Relaxed surfaces of CuGe2GaP4 (I-42m)

Miller indices refer to the conventional cell with roughly a = 5.4 Å, c = 10.7 Å. A slab's termination, or an adsorbate's site, needn't be the most stable one. Unless it was free, the lattice is the bulk crystal's, which may come from another functional.

A (112) slab (4 Cu, 4 Ga, 8 Ge and 16 P atoms), relaxed in r2SCAN with the first 16 atoms held:
32
Lattice="6.5953 0 0 0 7.5724 0 0 0 24.2977" pbc="T T F"
Ga 4.422 0 10.17
Ge 1.124 1.893 10.17
Cu 4.422 3.786 10.17
Ge 1.124 5.679 10.17
P 5.483 1.956 10.914
P 2.31 3.786 10.924
P 5.483 5.616 10.914
P 2.237 0 11.027
Cu 2.248 0 13.27
Ge 5.546 1.893 13.27
Ga 2.248 3.786 13.27
Ge 5.546 5.679 13.27
P 0.136 0 14.025
P 3.31 1.83 14.015
P 3.31 5.742 14.015
P 0.064 3.786 14.128
Ge 3.24 1.894 6.754
Ge 3.24 5.678 6.754
Cu 6.455 0 7.579
Ga 6.463 3.786 7.618
P 4.267 0 7.803
P 1.076 1.828 7.829
P 1.076 5.744 7.829
P 4.205 3.786 7.889
Ga 0.002 0 16.413
Ge 3.337 1.886 16.382
Cu 6.588 3.786 16.365
Ge 3.337 5.686 16.382
P 1.115 1.968 17.014
P 1.115 5.604 17.014
P 4.467 3.786 17.156
P 4.403 0 17.335

A (102) slab (6 Cu, 6 Ga, 12 Ge and 24 P atoms), relaxed in r2SCAN:
48
Lattice="5.3545 0 0 0 15.2095 0 0 0 23.7843" pbc="T T F"
P 1.349 1.948 6.73
P 1.389 5.784 7.041
P 1.286 9.579 6.954
P 1.528 13.409 7.026
Ga 0.268 3.78 7.54
Cu 0.381 11.543 7.535
Ge 0.405 0.11 7.615
Ge 0.241 7.727 7.676
Cu 2.428 1.901 8.838
Ga 2.551 9.658 8.93
P 3.849 3.699 9.037
Ge 2.617 5.703 9.037
P 4.053 11.48 8.969
Ge 2.651 13.348 9.044
P 3.902 0.161 9.069
P 3.866 7.678 9.144
P 1.288 1.952 10.833
P 1.181 5.795 10.897
Cu 5.306 7.686 10.876
P 1.255 9.528 10.912
Ga 5.249 0.07 11
Ge 5.238 3.823 10.975
Ge 5.302 11.475 10.967
P 1.326 13.395 11.056
P 4.003 7.663 12.728
Ge 2.561 2.027 12.81
Ga 2.571 5.78 12.784
Ge 2.625 9.583 12.817
P 3.858 0.054 12.887
P 3.932 11.531 12.872
Cu 2.628 13.372 12.908
P 3.965 3.897 12.952
P 1.189 13.381 14.641
Ge 5.294 0.146 14.747
P 1.172 2.15 14.747
P 1.224 5.688 14.715
Ge 5.328 7.711 14.741
P 1.376 9.579 14.815
Cu 5.106 3.949 14.946
Ga 5.228 11.401 14.854
Ge 2.918 13.332 16.108
Ga 2.945 2.069 16.244
Ge 3.082 5.739 16.169
Cu 3.058 9.516 16.249
P 4.067 0.065 16.743
P 4.205 7.65 16.758
P 3.964 11.479 16.83
P 4.027 3.901 17.054

A (211) slab (5 Cu, 5 Ga, 10 Ge and 20 P atoms), relaxed in r2SCAN with the first 15 atoms held:
40
Lattice="6.5953 0 0 0.0746 10.0415 0 0 0 25.5679" pbc="T T F"
P 4.36 5.044 10.616
Cu 2.248 5.743 10.9
P 3.36 1.444 11.262
Ge 1.124 2.158 11.484
P 2.259 7.82 11.746
Ga 0.075 8.614 12.069
P 1.187 4.363 12.314
Ge 5.546 5.029 12.653
P 6.534 0.745 12.953
Cu 4.422 1.444 13.238
P 5.608 7.187 13.6
Ge 3.372 7.9 13.822
P 4.433 3.521 14.083
Ga 2.248 4.315 14.407
P 3.36 0.064 14.652
P 4.201 5.733 7.158
P 3.511 3.637 7.538
Ga 2.528 7.214 7.85
P 2.481 9.474 8.064
Ge 1.442 3.802 8.503
Cu 0.447 9.96 8.867
P 0.988 5.934 8.966
Ge 5.341 6.468 9.145
P 0.094 2.085 9.343
Ga 4.453 2.913 9.682
P 5.557 8.696 9.918
Ge 3.306 9.351 10.234
Ge 1.126 0.714 14.958
P 2.168 6.492 15.297
Cu 6.582 7.141 15.68
P 1.079 2.886 15.894
Ge 5.417 3.594 16.239
P 0.182 9.275 16.422
Ga 4.55 0.165 16.799
Ge 3.814 6.789 16.94
P 5.721 5.68 17.276
Cu 2.43 2.318 17.523
P 4.581 2.218 17.899
Ge 1.634 0.044 18.121
P 3.558 8.624 18.282

A (110) slab (3 Cu, 3 Ga, 6 Ge and 12 P atoms), relaxed in r2SCAN with the first 8 atoms held:
24
Lattice="6.5953 0 0 -2.2481 6.2003 0 0 0 23.6684" pbc="T T F"
Cu 0 0 10.856
P 2.112 0.754 10.856
Ga 2.174 3.1 10.856
P 4.358 3.957 10.856
Ge 3.298 0 12.749
P 5.534 0.744 12.686
Ge -1.124 3.1 12.749
P 1.112 3.844 12.812
P 2.329 0.747 6.942
P 4.439 3.756 6.942
Cu 2.442 2.912 7.489
Ga -1.945 5.988 7.499
Ge 3.261 0.037 8.904
Ge 5.424 3.122 8.904
P 1.078 3.869 8.923
P 5.491 0.774 9.039
P 2.233 0.877 14.665
P 4.284 3.802 14.665
Ga -2.196 6.164 14.651
Cu 1.997 3.224 14.858
Ge -0.66 2.868 15.99
Ge 1.426 5.843 15.99
P 5.647 0.665 16.737
P 1.133 3.829 17.024

A (100) slab (4 Cu, 4 Ga, 8 Ge and 16 P atoms), relaxed in r2SCAN:
32
Lattice="5.3545 0 0 0 10.8004 0 0 0 24.7599" pbc="T T F"
P 0.744 4.548 7.405
P 4.556 5.95 7.471
Ge 0.367 8.07 7.989
Ge 5.133 2.559 8.432
Cu 2.647 5.25 8.39
Ga 3.468 0.609 8.844
P 4.153 9.291 9.475
P 1.435 6.705 9.64
P 1.406 1.383 9.733
P 3.918 4.028 9.806
Cu 5.289 0.001 10.842
Ge 2.727 8.125 10.949
Ga 0.017 5.422 11.033
Ge 2.592 2.757 11.208
P 1.336 9.577 12.168
P 4.063 1.318 12.313
P 3.968 6.718 12.41
P 1.341 4.177 12.555
Ge 0.085 8.157 13.516
Ga 2.66 0.021 13.69
Ge 5.304 2.724 13.775
Cu 2.743 5.401 13.882
P 4.114 9.428 14.918
P 1.271 6.783 14.99
P 1.242 1.305 15.083
P 3.879 3.89 15.249
Ga 4.564 6.009 15.879
Ge 2.899 7.959 16.292
Cu 0.03 10.65 16.333
Ge 2.31 2.669 16.734
P 3.475 0.549 17.253
P 1.933 9.949 17.319

A (111) slab (6 Cu, 6 Ga, 12 Ge and 24 P atoms), relaxed in r2SCAN with the first 19 atoms held:
48
Lattice="7.5724 0 0 -3.7862 11.4448 0 0 0 24.4895" pbc="T T F"
P 0 3.226 10.274
Cu 0 10.192 10.643
Ga 3.786 10.192 10.643
P -1.83 11.416 11.072
P 1.83 11.416 11.072
Ge -1.893 7.018 11.536
Ge 1.893 7.018 11.536
P 0 8.363 11.941
P 3.786 8.322 12.06
Cu 0 3.844 12.429
Ga 3.786 3.844 12.429
P 1.83 5.067 12.858
P 5.742 5.067 12.858
Ge 1.893 0.669 13.323
Ge 5.679 0.669 13.323
P 0 2.015 13.728
P 3.786 1.973 13.846
Ga 0 8.94 14.216
Cu 3.786 8.94 14.216
P 1.843 1.369 7.456
P 5.729 1.369 7.456
Cu 0 0.121 7.634
Ge -1.884 8.239 7.649
Ge 1.884 8.239 7.649
Ga 3.786 0.148 7.688
P 3.786 9.481 8.394
P 0 9.437 8.489
P -1.973 6.432 9.24
P 1.973 6.432 9.24
Cu 3.786 5.194 9.291
Ga 0 5.264 9.251
Ge 1.878 1.889 9.684
Ge 5.695 1.889 9.684
P 3.786 3.196 10.168
P -1.952 10.202 14.644
P 1.952 10.202 14.644
Ge 1.931 5.767 15.129
Ge 5.641 5.767 15.129
P 3.786 7.121 15.569
P 0 7.051 15.721
Ga 0 2.825 15.995
Cu 3.786 2.373 16.094
P 2.028 3.832 16.427
P 5.544 3.832 16.427
Ge 1.96 0.067 16.55
Ge 5.612 0.067 16.55
P 0 0.882 17.516
P 3.786 0.643 17.772

A (213) slab (12 Cu, 12 Ga, 24 Ge and 48 P atoms), relaxed in r2SCAN with the first 36 atoms held:
96
Lattice="11.973 0 0 -2.3946 12.9713 0 0 0 26.3321" pbc="T T F"
Ge 3.592 6.227 11.058
Ge 2.395 12.712 11.058
P 1.816 4.693 11.287
P 0.619 11.179 11.287
Ga 5.986 3.315 11.556
Ga 4.789 9.801 11.556
P 4.131 1.893 11.759
P 2.934 8.379 11.759
Ge 8.381 0.404 12.055
Ge 7.184 6.89 12.055
P 5.368 5.423 12.383
P 4.171 11.908 12.383
Cu 9.578 3.979 12.553
Cu 8.381 10.464 12.553
P 7.842 2.579 12.789
P 6.645 9.064 12.789
Ge 0 1.067 13.051
Ge -1.197 7.553 13.051
P 9 6.02 13.281
P 7.802 12.505 13.281
Ga 1.197 4.642 13.55
Ga 0 11.127 13.55
P 11.315 3.22 13.753
P 10.117 9.705 13.753
Ge 3.592 1.73 14.048
Ge 2.395 8.216 14.048
P 1.776 0.263 14.377
P 0.579 6.749 14.377
Cu 4.789 5.305 14.547
Cu 3.592 11.79 14.547
P 3.053 3.905 14.783
P 1.856 10.39 14.783
Ge 7.184 2.393 15.045
Ge 5.986 8.879 15.045
P 5.408 0.86 15.274
P 4.21 7.346 15.274
P -1.258 8.065 7.504
P -0.018 6.226 7.743
Ge 3.959 10.886 7.682
P -0.765 11.987 7.801
P 2.646 2.741 7.963
Ge 0.112 9.844 8.007
Ga 3.387 0.56 8.087
Ga 2.082 7.076 8.081
P 2.246 9.333 8.315
Ge 4.418 3.916 8.647
Ge 8.391 5.006 8.632
Ge 7.34 11.358 8.745
P 4.148 6.257 8.756
P 3.045 12.813 8.812
Cu 7.052 1.316 9.049
Cu 5.782 7.768 8.985
P 6.584 3.436 9.263
P 5.465 9.954 9.279
Ga 9.57 8.387 9.62
P 8.962 0.469 9.766
P 7.704 6.985 9.78
Ga 10.643 2.017 9.994
Ge -0.083 5.627 10.096
Ge -1.265 12.008 10.107
Cu 2.523 2.7 10.34
P 10.036 4.194 10.312
Cu 1.237 9.157 10.415
P 8.923 10.534 10.368
P 0.735 1.284 10.774
P -0.52 7.765 10.881
P 6.628 4.561 15.64
Ga 8.549 5.948 15.599
Ga 7.156 12.447 15.583
P 5.297 11.011 15.771
Ge 9.599 9.575 16.023
Ge 10.844 3.173 16.073
P 9.01 1.661 16.327
P 7.795 8.058 16.332
Cu 1.087 0.178 16.536
Cu -0.047 6.682 16.536
P 8.95 11.645 16.845
Ge 2.273 3.679 17.008
P 10.235 5.197 16.954
Ge 1.142 10.191 17.036
P -0.67 8.713 17.308
P 0.503 2.213 17.387
P 1.727 5.854 17.549
P 0.533 12.383 17.457
Ga 4.791 0.845 17.575
Ge 5.467 4.66 17.597
Ga 3.531 7.377 17.572
Cu 7.882 1.107 18.069
Ge 4.597 10.945 18.083
Cu 6.821 8.338 18.306
P 4.074 3.011 18.378
P 2.821 9.44 18.475
P 5.443 6.593 18.738
Ge 8.459 10.448 18.931
P 3.964 12.938 19.08
P 6.283 10.142 19.512

A (101) slab (6 Cu, 6 Ga, 12 Ge and 24 P atoms), relaxed in r2SCAN with the first 24 atoms held:
48
Lattice="6.5953 0 0 -2.2481 9.7869 0 0 0 29.1476" pbc="T T F"
P 2.237 3.352 11.331
P 4.411 8.245 11.331
Ge 5.546 0.466 11.867
Ge 1.124 5.36 11.867
P 3.31 0.043 12.483
P -1.112 4.937 12.483
Cu 2.248 1.931 13.067
Cu 4.422 6.824 13.067
P 0.136 1.453 13.65
P 2.31 6.347 13.65
Ge 5.546 3.396 14.266
Ge 1.124 8.289 14.266
P 3.31 2.875 14.802
P -1.112 7.769 14.802
Ga 2.248 4.86 15.465
Ga -2.174 9.754 15.465
P 0.064 4.317 16.129
P 2.237 9.211 16.129
Ge 3.372 1.432 16.665
Ge -1.049 6.325 16.665
P 1.136 1.009 17.28
P 3.31 5.902 17.28
Cu 0.075 2.896 17.864
Cu 2.248 7.79 17.864
Ge -0.822 8.471 7.573
P 3.503 8.894 7.777
Cu 4.449 0.63 8.625
P 4.23 5.301 8.604
Cu -0.379 6.224 8.619
P 2.246 0.567 8.85
Ge 1.09 2.667 9.271
Ge 3.373 7.275 9.437
P 1.133 6.855 10.044
P 5.523 1.958 10.057
Ga 4.393 4 10.562
Ga -0.007 8.825 10.672
P 0.149 7.208 18.382
P 4.495 2.477 18.479
Ge -0.849 9.18 18.981
Ge 3.136 4.364 19.105
P 3.491 8.905 19.465
P 1.037 3.776 19.79
Ga 4.178 0.72 19.941
Ga -0.082 5.787 20.23
Ge 2.996 7.18 20.794
P 4.27 5.297 20.989
P 0.209 9.51 21.116
P 0.944 7.491 21.729
